Relaxed surfaces of MoZr3N4 (Pm-3m)

Miller indices refer to the conventional cell with roughly a = 4.5 Å. A slab's termination, or an adsorbate's site, needn't be the most stable one. Unless it was free, the lattice is the bulk crystal's, which may come from another functional.

A (100) slab (3 Mo, 12 N and 9 Zr atoms, net moment 3.9 μB), relaxed in r2SCAN with the first 8 atoms held:
24
Lattice="4.5363 0 0 0 4.5363 0 0 0 26.3409" pbc="T T F"
Mo 0 0 12.036
N 2.268 0 12.036
N 0 2.268 12.036
Zr 2.268 2.268 12.036
N 0 0 14.305
Zr 2.268 0 14.305
Zr 0 2.268 14.305
N 2.268 2.268 14.305
N 2.268 0 7.418
N 0 2.268 7.418
Zr 2.268 2.268 7.523
Mo 0 0 7.765
N 2.268 2.268 9.7
Zr 2.268 0 9.753
Zr 0 2.268 9.753
N 0 0 9.851
Zr 2.268 2.268 16.522
N 2.268 0 16.577
N 0 2.268 16.577
Mo 0 0 16.661
Zr 2.268 0 18.7
Zr 0 2.268 18.7
N 2.268 2.268 18.832
N 0 0 18.987

A (310) slab (8 Mo, 32 N and 24 Zr atoms, net moment 3.7 μB), relaxed in r2SCAN with the first 24 atoms held:
64
Lattice="4.5363 0 0 0 14.3452 0 0 0 25.7589" pbc="T T F"
N 0 3.586 11.086
Zr 2.268 3.586 11.086
N 0 10.759 11.086
Zr 2.268 10.759 11.086
Mo 0 1.435 11.804
N 2.268 1.435 11.804
Zr 0 8.607 11.804
N 2.268 8.607 11.804
N 0 6.455 12.521
Zr 2.268 6.455 12.521
N 0 13.628 12.521
Zr 2.268 13.628 12.521
Zr 0 4.304 13.238
N 2.268 4.304 13.238
Mo 0 11.476 13.238
N 2.268 11.476 13.238
N 0 2.152 13.955
Zr 2.268 2.152 13.955
N 0 9.324 13.955
Zr 2.268 9.324 13.955
Zr 0 0 14.673
N 2.268 0 14.673
Mo 0 7.173 14.673
N 2.268 7.173 14.673
N 2.268 7.079 7.594
Zr 0 7.069 7.704
N 2.268 14.16 7.656
N 0 11.99 7.908
Mo 0 13.995 7.885
N 0 4.968 8.047
Zr 2.268 12.124 8.226
Zr 2.268 5.055 8.347
N 2.268 2.921 8.97
Zr 0 3.004 9.044
N 2.268 10.046 9.004
Mo 0 10.332 8.996
Zr 2.268 0.784 9.543
N 0 0.812 9.564
N 0 8.01 9.588
Zr 2.268 7.965 9.578
Mo 0 5.832 10.239
N 2.268 5.736 10.366
Zr 0 12.896 10.384
N 2.268 12.91 10.366
Zr 2.268 5.002 15.291
N 0 12.095 15.308
N 0 4.92 15.385
Zr 2.268 12.159 15.374
N 2.268 2.869 16.115
Zr 0 9.884 16.198
N 2.268 10.006 16.213
Mo 0 2.608 16.322
Zr 2.268 7.765 16.677
Zr 2.268 0.627 16.787
N 0 0.643 16.888
N 0 7.864 16.946
Mo 0 12.922 17.218
Zr 0 5.704 17.333
N 2.268 5.664 17.504
N 2.268 12.982 17.605
Zr 2.268 3.626 18.073
Zr 2.268 11.051 18.143
N 0 3.665 18.221
N 0 10.997 18.177
